Relaxed structures from a DFT study of SiCl4 adsorbed on bare Si(100), with buckled dimers (p(2×2))

They can include metastable forms and reference structures, such as a clean host or a free molecule. Learned potentials proposed many of the starting structures, and made any amorphous part.

A slab (Cl4H16Si57), relaxed in r2SCAN+rVV10 with the first 32 atoms held:
77
Lattice="10.8715 0 0 0 10.8715 0 0 0 30" pbc="T T F"
H 0.814 0.797 5.007
H 6.227 0.815 5
H 1.92 1.904 5.007
H 7.338 1.927 5
H 3.515 3.532 5.007
H 8.969 3.509 5
H 4.622 4.638 5.007
H 10.08 4.62 5
H 6.25 6.233 5.007
H 0.791 6.251 5
H 7.356 7.339 5.007
H 1.903 7.362 5
H 3.533 8.945 5
H 8.951 8.968 5.007
H 4.644 10.056 5
H 10.057 10.074 5.007
Si 0 0 5.929
Si 5.436 0 5.929
Si 2.718 2.718 5.929
Si 8.154 2.718 5.929
Si 0 5.436 5.929
Si 5.436 5.436 5.929
Si 2.718 8.154 5.929
Si 8.154 8.154 5.929
Si 4.077 1.359 7.287
Si 9.513 1.359 7.287
Si 1.359 4.077 7.287
Si 6.795 4.077 7.287
Si 4.077 6.795 7.287
Si 9.513 6.795 7.287
Si 1.359 9.513 7.287
Si 6.795 9.513 7.287
Si 8.143 0.011 8.644
Si 5.474 2.676 8.643
Si 10.829 2.761 8.639
Si 2.707 5.447 8.644
Si 8.16 5.43 8.647
Si 0.042 8.116 8.643
Si 5.391 8.199 8.643
Si 2.737 10.852 8.643
Si 1.344 1.374 9.887
Si 4.093 4.058 9.911
Si 6.769 6.821 9.91
Si 9.532 9.497 9.911
Si 6.806 1.334 10.092
Si 9.494 4.096 10.092
Si 1.384 6.784 10.092
Si 4.063 9.527 10.109
Si 2.737 2.685 11.215
Si 5.435 5.434 11.239
Si 8.156 8.156 11.239
Si 0.034 10.853 11.215
Si 5.442 0 11.518
Si 8.136 2.727 11.488
Si 10.863 5.454 11.488
Si 2.719 8.148 11.518
Si 9.599 1.3 12.699
Si 1.419 3.991 12.699
Si 4.05 1.489 12.752
Si 6.645 4.076 12.766
Si 4.235 6.798 12.782
Si 9.514 6.945 12.766
Si 6.792 9.355 12.782
Si 1.23 9.54 12.752
Si 3.481 4.721 13.515
Si 7.461 6.129 13.503
Si 8.869 10.11 13.515
Si 2.266 0.453 13.898
Si 0.562 2.157 13.895
Si 5.014 3.118 14.211
Si 5.888 7.702 14.237
Si 10.472 8.577 14.211
Cl 9.331 4.267 15.887
Cl 2.764 10.827 15.851
Si 10.784 2.811 16.019
Cl 9.995 1.242 17.059
Cl 1.485 3.6 17.054

A slab (Cl4H16Si57), relaxed in r2SCAN+rVV10 with the first 32 atoms held:
77
Lattice="10.8715 0 0 0 10.8715 0 0 0 30" pbc="T T F"
H 0.814 0.797 5.007
H 6.227 0.815 5
H 1.92 1.904 5.007
H 7.338 1.927 5
H 3.515 3.532 5.007
H 8.969 3.509 5
H 4.622 4.638 5.007
H 10.08 4.62 5
H 6.25 6.233 5.007
H 0.791 6.251 5
H 7.356 7.339 5.007
H 1.903 7.362 5
H 3.533 8.945 5
H 8.951 8.968 5.007
H 4.644 10.056 5
H 10.057 10.074 5.007
Si 0 0 5.929
Si 5.436 0 5.929
Si 2.718 2.718 5.929
Si 8.154 2.718 5.929
Si 0 5.436 5.929
Si 5.436 5.436 5.929
Si 2.718 8.154 5.929
Si 8.154 8.154 5.929
Si 4.077 1.359 7.287
Si 9.513 1.359 7.287
Si 1.359 4.077 7.287
Si 6.795 4.077 7.287
Si 4.077 6.795 7.287
Si 9.513 6.795 7.287
Si 1.359 9.513 7.287
Si 6.795 9.513 7.287
Si 8.145 0.012 8.643
Si 5.484 2.671 8.644
Si 10.823 2.764 8.641
Si 2.711 5.444 8.646
Si 8.162 5.427 8.644
Si 0.048 8.107 8.643
Si 5.387 8.201 8.64
Si 2.727 10.863 8.644
Si 1.335 1.384 9.898
Si 4.105 4.056 9.905
Si 6.769 6.82 9.897
Si 9.54 9.496 9.897
Si 6.819 1.337 10.102
Si 9.488 4.096 10.099
Si 1.383 6.771 10.101
Si 4.055 9.534 10.099
Si 0.004 0.002 11.23
Si 2.716 2.72 11.223
Si 5.441 5.439 11.235
Si 8.152 8.164 11.212
Si 8.156 2.716 11.515
Si 10.867 5.434 11.502
Si 2.723 8.15 11.509
Si 5.44 10.867 11.506
Si 4.073 1.501 12.748
Si 9.497 6.947 12.729
Si 9.67 1.361 12.768
Si 1.355 3.928 12.756
Si 6.643 4.072 12.768
Si 4.241 6.807 12.77
Si 6.796 9.357 12.762
Si 1.204 9.497 12.761
Si 2.019 0.684 13.484
Si 3.413 4.749 13.477
Si 7.454 6.127 13.512
Si 8.857 10.17 13.491
Si 0.463 2.265 14.214
Si 4.965 3.168 14.197
Si 5.884 7.718 14.247
Si 10.416 8.581 14.207
Cl 9.241 5.139 16.008
Cl 8.013 2.061 16.225
Si 8.248 3.818 17.2
Cl 6.447 4.601 17.654
Cl 9.333 3.523 18.875

A slab (Cl4H16Si57), relaxed in r2SCAN+rVV10 with the first 32 atoms held:
77
Lattice="10.8715 0 0 0 10.8715 0 0 0 30" pbc="T T F"
H 0.814 0.797 5.007
H 6.227 0.815 5
H 1.92 1.904 5.007
H 7.338 1.927 5
H 3.515 3.532 5.007
H 8.969 3.509 5
H 4.622 4.638 5.007
H 10.08 4.62 5
H 6.25 6.233 5.007
H 0.791 6.251 5
H 7.356 7.339 5.007
H 1.903 7.362 5
H 3.533 8.945 5
H 8.951 8.968 5.007
H 4.644 10.056 5
H 10.057 10.074 5.007
Si 0 0 5.929
Si 5.436 0 5.929
Si 2.718 2.718 5.929
Si 8.154 2.718 5.929
Si 0 5.436 5.929
Si 5.436 5.436 5.929
Si 2.718 8.154 5.929
Si 8.154 8.154 5.929
Si 4.077 1.359 7.287
Si 9.513 1.359 7.287
Si 1.359 4.077 7.287
Si 6.795 4.077 7.287
Si 4.077 6.795 7.287
Si 9.513 6.795 7.287
Si 1.359 9.513 7.287
Si 6.795 9.513 7.287
Si 8.143 0.011 8.644
Si 5.474 2.676 8.643
Si 10.829 2.761 8.639
Si 2.708 5.446 8.645
Si 8.16 5.43 8.647
Si 0.043 8.116 8.644
Si 5.391 8.199 8.643
Si 2.738 10.852 8.642
Si 1.345 1.374 9.887
Si 4.094 4.058 9.911
Si 6.77 6.821 9.91
Si 9.532 9.498 9.91
Si 6.806 1.333 10.092
Si 9.495 4.095 10.092
Si 1.385 6.783 10.092
Si 4.064 9.527 10.109
Si 2.738 2.684 11.214
Si 5.436 5.434 11.239
Si 8.156 8.155 11.239
Si 0.034 10.853 11.215
Si 8.137 2.726 11.487
Si 10.864 5.453 11.488
Si 2.72 8.147 11.518
Si 5.443 10.87 11.517
Si 9.6 1.3 12.7
Si 1.42 3.99 12.699
Si 4.05 1.487 12.751
Si 6.646 4.075 12.766
Si 4.236 6.797 12.783
Si 9.514 6.945 12.765
Si 6.793 9.355 12.782
Si 1.23 9.539 12.75
Si 3.481 4.721 13.515
Si 7.461 6.128 13.503
Si 8.87 10.109 13.515
Si 2.269 0.449 13.899
Si 0.565 2.154 13.894
Si 5.014 3.116 14.209
Si 5.889 7.701 14.238
Si 10.473 8.576 14.21
Cl 2.768 10.815 15.849
Cl 9.392 4.323 15.882
Si 10.79 2.813 16.018
Cl 9.935 1.265 17.037
Cl 1.506 3.539 17.075

A slab (Cl4H16Si57), relaxed in r2SCAN+rVV10 with the first 32 atoms held:
77
Lattice="10.8715 0 0 0 10.8715 0 0 0 30" pbc="T T F"
H 0.814 0.797 5.007
H 6.227 0.815 5
H 1.92 1.904 5.007
H 7.338 1.927 5
H 3.515 3.532 5.007
H 8.969 3.509 5
H 4.622 4.638 5.007
H 10.08 4.62 5
H 6.25 6.233 5.007
H 0.791 6.251 5
H 7.356 7.339 5.007
H 1.903 7.362 5
H 3.533 8.945 5
H 8.951 8.968 5.007
H 4.644 10.056 5
H 10.057 10.074 5.007
Si 0 0 5.929
Si 5.436 0 5.929
Si 2.718 2.718 5.929
Si 8.154 2.718 5.929
Si 0 5.436 5.929
Si 5.436 5.436 5.929
Si 2.718 8.154 5.929
Si 8.154 8.154 5.929
Si 4.077 1.359 7.287
Si 9.513 1.359 7.287
Si 1.359 4.077 7.287
Si 6.795 4.077 7.287
Si 4.077 6.795 7.287
Si 9.513 6.795 7.287
Si 1.359 9.513 7.287
Si 6.795 9.513 7.287
Si 8.143 0.009 8.643
Si 5.484 2.669 8.641
Si 10.825 2.767 8.641
Si 2.71 5.444 8.645
Si 8.165 5.428 8.644
Si 0.047 8.107 8.642
Si 5.389 8.202 8.643
Si 2.727 10.863 8.645
Si 1.334 1.384 9.899
Si 4.102 4.049 9.899
Si 6.775 6.82 9.899
Si 9.532 9.488 9.898
Si 6.817 1.336 10.1
Si 9.492 4.101 10.1
Si 1.384 6.774 10.1
Si 4.055 9.536 10.101
Si 10.865 0.001 11.218
Si 2.72 2.714 11.229
Si 5.441 5.435 11.219
Si 8.156 8.153 11.231
Si 5.433 0.002 11.51
Si 8.154 2.719 11.504
Si 0.007 5.436 11.508
Si 2.718 8.156 11.508
Si 4.232 6.789 12.746
Si 1.205 9.523 12.746
Si 9.666 1.367 12.755
Si 4.081 1.514 12.771
Si 1.363 3.922 12.757
Si 6.642 4.071 12.756
Si 9.525 6.947 12.763
Si 6.789 9.361 12.762
Si 2.017 0.707 13.492
Si 3.422 4.736 13.495
Si 7.467 6.125 13.48
Si 8.846 10.184 13.485
Si 0.442 2.279 14.223
Si 5 3.163 14.235
Si 5.892 7.687 14.203
Si 10.421 8.62 14.206
Cl 1.923 6.135 16.016
Cl 2.975 9.3 16.073
Si 2.499 7.686 17.204
Cl 4.119 7.124 18.265
Cl 0.974 8.16 18.434

A slab (Cl4H16Si57), relaxed in r2SCAN+rVV10 with the first 32 atoms held:
77
Lattice="10.8715 0 0 0 10.8715 0 0 0 30" pbc="T T F"
H 0.814 0.797 5.007
H 6.227 0.815 5
H 1.92 1.904 5.007
H 7.338 1.927 5
H 3.515 3.532 5.007
H 8.969 3.509 5
H 4.622 4.638 5.007
H 10.08 4.62 5
H 6.25 6.233 5.007
H 0.791 6.251 5
H 7.356 7.339 5.007
H 1.903 7.362 5
H 3.533 8.945 5
H 8.951 8.968 5.007
H 4.644 10.056 5
H 10.057 10.074 5.007
Si 0 0 5.929
Si 5.436 0 5.929
Si 2.718 2.718 5.929
Si 8.154 2.718 5.929
Si 0 5.436 5.929
Si 5.436 5.436 5.929
Si 2.718 8.154 5.929
Si 8.154 8.154 5.929
Si 4.077 1.359 7.287
Si 9.513 1.359 7.287
Si 1.359 4.077 7.287
Si 6.795 4.077 7.287
Si 4.077 6.795 7.287
Si 9.513 6.795 7.287
Si 1.359 9.513 7.287
Si 6.795 9.513 7.287
Si 8.145 0.01 8.644
Si 5.484 2.669 8.64
Si 10.825 2.766 8.644
Si 2.709 5.444 8.645
Si 8.165 5.428 8.643
Si 0.046 8.106 8.642
Si 5.388 8.202 8.643
Si 2.726 10.864 8.645
Si 1.337 1.386 9.905
Si 4.103 4.052 9.898
Si 6.777 6.822 9.898
Si 9.537 9.491 9.899
Si 6.817 1.338 10.1
Si 9.49 4.102 10.102
Si 1.379 6.771 10.099
Si 4.052 9.537 10.101
Si 0.001 -0.001 11.226
Si 2.72 2.722 11.232
Si 5.444 5.435 11.216
Si 8.154 8.16 11.227
Si 5.432 0.005 11.508
Si 8.149 2.723 11.508
Si 10.869 5.439 11.514
Si 2.715 8.15 11.504
Si 4.229 6.783 12.735
Si 9.657 1.36 12.753
Si 4.087 1.522 12.767
Si 1.356 3.926 12.764
Si 6.638 4.078 12.765
Si 9.511 6.953 12.764
Si 6.78 9.36 12.76
Si 1.209 9.508 12.759
Si 2.031 0.694 13.479
Si 3.41 4.737 13.51
Si 7.449 6.14 13.49
Si 8.837 10.177 13.484
Si 0.456 2.251 14.201
Si 4.997 3.165 14.246
Si 5.865 7.702 14.211
Si 10.413 8.616 14.212
Cl 2.321 6.479 15.984
Cl 10.092 5.285 16.157
Si 0.928 5.611 17.193
Cl 1.664 3.857 17.861
Cl 0.553 6.857 18.733

A slab (Cl4H16Si57), relaxed in r2SCAN+rVV10 with the first 32 atoms held:
77
Lattice="10.8715 0 0 0 10.8715 0 0 0 30" pbc="T T F"
H 0.814 0.797 5.007
H 6.227 0.815 5
H 1.92 1.904 5.007
H 7.338 1.927 5
H 3.515 3.532 5.007
H 8.969 3.509 5
H 4.622 4.638 5.007
H 10.08 4.62 5
H 6.25 6.233 5.007
H 0.791 6.251 5
H 7.356 7.339 5.007
H 1.903 7.362 5
H 3.533 8.945 5
H 8.951 8.968 5.007
H 4.644 10.056 5
H 10.057 10.074 5.007
Si 0 0 5.929
Si 5.436 0 5.929
Si 2.718 2.718 5.929
Si 8.154 2.718 5.929
Si 0 5.436 5.929
Si 5.436 5.436 5.929
Si 2.718 8.154 5.929
Si 8.154 8.154 5.929
Si 4.077 1.359 7.287
Si 9.513 1.359 7.287
Si 1.359 4.077 7.287
Si 6.795 4.077 7.287
Si 4.077 6.795 7.287
Si 9.513 6.795 7.287
Si 1.359 9.513 7.287
Si 6.795 9.513 7.287
Si 8.144 0.01 8.645
Si 5.484 2.67 8.64
Si 10.825 2.765 8.643
Si 2.708 5.446 8.645
Si 8.164 5.427 8.644
Si 0.047 8.107 8.642
Si 5.389 8.201 8.643
Si 2.727 10.862 8.644
Si 1.335 1.381 9.9
Si 4.102 4.052 9.897
Si 6.773 6.819 9.9
Si 9.536 9.489 9.901
Si 6.816 1.338 10.101
Si 9.49 4.099 10.101
Si 1.38 6.774 10.1
Si 4.055 9.536 10.101
Si 10.87 0.001 11.227
Si 2.717 2.717 11.221
Si 5.438 5.437 11.221
Si 8.153 8.156 11.227
Si 5.433 0.004 11.509
Si 8.15 2.721 11.509
Si -0.001 5.438 11.508
Si 2.716 8.155 11.508
Si 1.365 3.925 12.746
Si 4.229 6.789 12.746
Si 9.662 1.364 12.76
Si 4.078 1.518 12.763
Si 6.636 4.076 12.763
Si 9.51 6.945 12.762
Si 6.79 9.364 12.76
Si 1.209 9.516 12.762
Si 2.019 0.708 13.492
Si 3.406 4.748 13.529
Si 7.446 6.135 13.492
Si 8.85 10.176 13.494
Si 0.446 2.282 14.211
Si 4.999 3.155 14.24
Si 5.872 7.708 14.211
Si 10.422 8.604 14.214
Cl 2.245 5.918 16.048
Cl 2.775 3.031 17.57
Si 3.148 5.009 17.646
Cl 5.128 5.373 17.574
Cl 2.359 5.799 19.327
